Relaxed crystal structures

BaZrCl6 (R-3), relaxed in r2SCAN+rVV10:
{"group": "R-3", "cell": {"a": 6.645, "c": 18.621}, "sites": [["Zr", "3a", 0, 0, 0], ["Ba", "3b", 0, 0, 0.5], ["Cl", "18f", 0.3282, 0.2749, 0.0759]]}

ZrO2 (P42/mnm), relaxed in r2SCAN+rVV10:
{"group": "P4_2/mnm", "cell": {"a": 4.855, "c": 3.255}, "sites": [["Zr", "2a", 0, 0, 0], ["O", "4f", 0.3057, 0.3057, 0]]}

Zr(SeO3)2 (P21/c), relaxed in r2SCAN+rVV10:
{"group": "P2_1/c", "cell": {"a": 4.946, "b": 8.649, "c": 6.881, "beta": 109.32}, "sites": [["Zr", "2a", 0, 0, 0], ["Se", "4e", 0.645, 0.1304, 0.3451], ["O", "4e", 0.3592, 0.1421, 0.1249], ["O", "4e", 0.8872, 0.0346, 0.2644], ["O", "4e", 0.7644, 0.3147, 0.3483]]}

Zr(TeO3)2 (P21/c), relaxed in r2SCAN+rVV10:
{"group": "P2_1/c", "cell": {"a": 5.039, "b": 9.07, "c": 7.015, "beta": 110.17}, "sites": [["Zr", "2a", 0, 0, 0], ["Te", "4e", 0.6411, 0.137, 0.3485], ["O", "4e", 0.3494, 0.1425, 0.0969], ["O", "4e", 0.9201, 0.0508, 0.2661], ["O", "4e", 0.7473, 0.3322, 0.3339]]}

Zr(SeO3)2 (Pa-3), relaxed in r2SCAN+rVV10:
{"group": "Pa-3", "cell": {"a": 8.51}, "sites": [["Zr", "4a", 0, 0, 0], ["Se", "8c", 0.2671, 0.2671, 0.2671], ["O", "24d", 0.1829, 0.3566, 0.4244]]}

Zr(TeO3)2 (Pa-3), relaxed in r2SCAN+rVV10:
{"group": "Pa-3", "cell": {"a": 8.772}, "sites": [["Zr", "4a", 0, 0, 0], ["Te", "8c", 0.2575, 0.2575, 0.2575], ["O", "24d", 0.176, 0.3581, 0.4265]]}

Zr(TeO3)2 (Pa-3), relaxed in PBE0:
{"group": "Pa-3", "cell": {"a": 8.89}, "sites": [["Zr", "4a", 0, 0, 0], ["Te", "8c", 0.2699, 0.2699, 0.2699], ["O", "24d", 0.1856, 0.3766, 0.4281]]}

Ba(IO3)2 (Pa-3), relaxed in r2SCAN:
{"group": "Pa-3", "cell": {"a": 9.431}, "sites": [["Ba", "4a", 0, 0, 0], ["I", "8c", 0.2534, 0.2534, 0.2534], ["O", "24d", 0.1865, 0.2993, 0.4268]]}

Ba(BrO3)2 (Pa-3), relaxed in r2SCAN+rVV10:
{"group": "Pa-3", "cell": {"a": 8.587}, "sites": [["Ba", "4a", 0, 0, 0], ["Br", "8c", 0.2739, 0.2739, 0.2739], ["O", "24d", 0.237, 0.2632, 0.4639]]}

Ba(IO3)2 (C2/c), relaxed in r2SCAN+rVV10:
{"group": "C2/c", "cell": {"a": 12.478, "b": 7.809, "c": 8.464, "beta": 128.72}, "sites": [["Ba", "4e", 0, 0.1286, 0.25], ["I", "8f", 0.1807, 0.4699, 0.6891], ["O", "8f", 0.0796, 0.3361, 0.0726], ["O", "8f", 0.1485, 0.0631, 0.6563], ["O", "8f", 0.1821, 0.4007, 0.4856]]}

Ba(IO3)2 (C2/c), relaxed in r2SCAN:
{"group": "C2/c", "cell": {"a": 12.507, "b": 8.08, "c": 8.496, "beta": 128.43}, "sites": [["Ba", "4e", 0, 0.1388, 0.25], ["I", "8f", 0.1823, 0.4703, 0.6935], ["O", "8f", 0.0835, 0.3416, 0.0784], ["O", "8f", 0.1464, 0.0549, 0.6505], ["O", "8f", 0.1842, 0.3991, 0.4926]]}

Ba(IO3)2 (P21/c), relaxed in r2SCAN+rVV10:
{"group": "P2_1/c", "cell": {"a": 5.287, "b": 10.322, "c": 6.128, "beta": 90.54}, "sites": [["Ba", "2a", 0, 0, 0], ["I", "4e", 0.5613, 0.1587, 0.4052], ["O", "4e", 0.3915, 0.1282, 0.1496], ["O", "4e", 0.7553, 0.0139, 0.3999], ["O", "4e", 0.788, 0.2746, 0.2929]]}

Ba(IO3)2 (P21), relaxed in r2SCAN+rVV10:
{"group": "P2_1", "cell": {"a": 5.175, "b": 10.317, "c": 6.095, "beta": 91.77}, "sites": [["Ba", "2a", 0.9946, 0.024, 0.7301], ["I", "2a", 0.5964, 0.1683, 0.1603], ["I", "2a", 0.4846, 0.8461, 0.3381], ["O", "2a", 0.4597, 0.1114, 0.8935], ["O", "2a", 0.8313, 0.0385, 0.1914], ["O", "2a", 0.805, 0.2944, 0.0499], ["O", "2a", 0.7185, 0.8322, 0.5632], ["O", "2a", 0.3415, 1.0006, 0.4086], ["O", "2a", 0.2371, 0.7417, 0.4507]]}

Ba(IO3)2 (Fdd2), relaxed in r2SCAN+rVV10:
{"group": "Fdd2", "cell": {"a": 13.74, "b": 12.523, "c": 7.748}, "sites": [["Ba", "8a", 0, 0, 0], ["I", "16b", 0.0166, 0.1892, 0.5377], ["O", "16b", 0.1246, 0.2698, 0.5153], ["O", "16b", 0.9399, 0.2911, 0.6312], ["O", "16b", 0.0512, 0.1171, 0.7293]]}

Ba(IO3)2 (Cc), relaxed in r2SCAN+rVV10:
{"group": "Cc", "cell": {"a": 8.014, "b": 11.306, "c": 7.718, "beta": 121.21}, "sites": [["Ba", "4a", 0, 0.8756, 0], ["I", "4a", 0.4851, 0.0459, 0.0392], ["I", "4a", 0.4198, 0.7106, 0.957], ["O", "4a", 0.6031, 0.1217, 0.2808], ["O", "4a", 0.3486, 0.5982, 0.7609], ["O", "4a", 0.29, 0.1526, 0.9051], ["O", "4a", 0.6015, 0.6276, 0.1753], ["O", "4a", 0.3658, 0.9302, 0.099], ["O", "4a", 0.2263, 0.6908, 1.01]]}

Ba(IO3)2 (Cc), relaxed in r2SCAN+rVV10:
{"group": "Cc", "cell": {"a": 8.062, "b": 13.607, "c": 7.183, "beta": 125.2}, "sites": [["Ba", "4a", 0, 0.862, 0], ["I", "4a", 0.6501, 0.8941, 0.3377], ["I", "4a", 0.2461, 0.8618, 0.6352], ["O", "4a", 0.7121, 0.0155, 0.4625], ["O", "4a", 0.6424, 0.8311, 0.5549], ["O", "4a", 0.3826, 0.909, 0.1184], ["O", "4a", 0.221, 0.7649, 0.4486], ["O", "4a", 0.0776, 0.9483, 0.4145], ["O", "4a", 0.0668, 0.8119, 0.6846]]}

Ba(IO3)2 (C2), relaxed in r2SCAN+rVV10:
{"group": "C2", "cell": {"a": 5.556, "b": 7.869, "c": 7.912, "beta": 102.34}, "sites": [["Ba", "2a", 0, 0.5, 0], ["I", "4c", 0.1898, 0.8784, 0.3457], ["O", "4c", 0.8728, -0.0522, 0.3105], ["O", "4c", 0.2062, 0.788, 0.1372], ["O", "4c", 0.3406, 0.0756, 0.3157]]}

Ba(IO3)2 (Pbcn), relaxed in r2SCAN+rVV10:
{"group": "Pbcn", "cell": {"a": 16.837, "b": 5.653, "c": 6.186}, "sites": [["Ba", "4c", 0, 0.2695, 0.25], ["I", "8d", 0.1646, 0.7536, 0.2153], ["O", "8d", 0.0722, 0.8793, 0.1164], ["O", "8d", 0.1148, 0.587, 0.4325], ["O", "8d", 0.2074, 0.9985, 0.3663]]}
